Relaxed point defects in CuAlHg2Te4 (I-42m)

Each is one defect in a periodic cell, named by the atoms that it adds and removes. Nearby atoms may have rearranged, and its site needn't be the most stable one. Unless it was free, the lattice is the bulk crystal's, which may come from another functional.

One Hg vacancy (Al8Cu8Hg15Te32), relaxed in r2SCAN+rVV10:
63
Lattice="-12.4618 0 0 0 -12.4618 0 18.6926 18.6926 12.6252" pbc="T T T"
Cu -6.235 -6.227 0.016
Al -9.365 -3.123 0.027
Al -3.097 -3.108 0.027
Cu -6.227 -0.004 0.016
Al -9.401 -9.398 0.054
Al -3.061 -9.295 0.054
Cu -0.059 -6.313 0.078
Cu 0.059 0.083 0.078
Te -7.788 -7.757 1.414
Te -4.673 -4.721 1.431
Te 1.533 -4.738 1.431
Te -7.789 -1.51 1.431
Te -1.533 -1.493 1.431
Te -4.674 1.526 1.414
Te -1.347 -7.99 1.543
Te 1.347 1.759 1.543
Hg -2.966 -6.334 3.043
Hg 2.966 0.103 3.043
Hg -6.231 -3.115 3.156
Hg 0 -3.115 3.158
Hg -6.231 3.115 3.155
Hg 3.012 -6.38 3.27
Hg -3.012 0.149 3.27
Te -1.356 1.768 4.769
Te 1.356 4.463 4.769
Te -1.59 -4.672 4.899
Te 4.626 -4.673 4.882
Te -4.626 -1.558 4.882
Te 1.59 -1.559 4.899
Te 4.608 1.582 4.881
Te -4.608 4.649 4.881
Cu -3.033 3.056 6.235
Cu 3.033 3.175 6.235
Cu -3.119 -3.119 6.296
Cu 3.119 -3.112 6.296
Al 6.223 0.019 6.286
Al -0.052 0.054 6.258
Al 0.052 6.177 6.258
Al 6.238 6.212 6.286
Te 1.595 1.582 7.713
Te 7.838 1.604 7.687
Te 4.624 4.626 7.687
Te 10.867 4.649 7.713
Te 1.584 7.811 7.704
Te 7.809 7.812 7.716
Te 4.653 10.88 7.716
Te 10.877 10.881 7.704
Hg 12.462 3.115 9.448
Hg 6.231 3.115 9.469
Hg 3.123 6.233 9.457
Hg 9.349 6.223 9.481
Hg 6.231 9.346 9.49
Hg 12.462 9.346 9.469
Hg 3.113 12.469 9.481
Hg 9.339 12.459 9.457
Te 13.996 4.694 11.222
Te 4.697 7.751 11.225
Te 10.927 7.762 11.234
Te 7.764 10.941 11.225
Te 13.997 10.931 11.234
Te 10.928 13.999 11.222
Te 7.742 4.722 11.251
Te 4.72 13.97 11.251
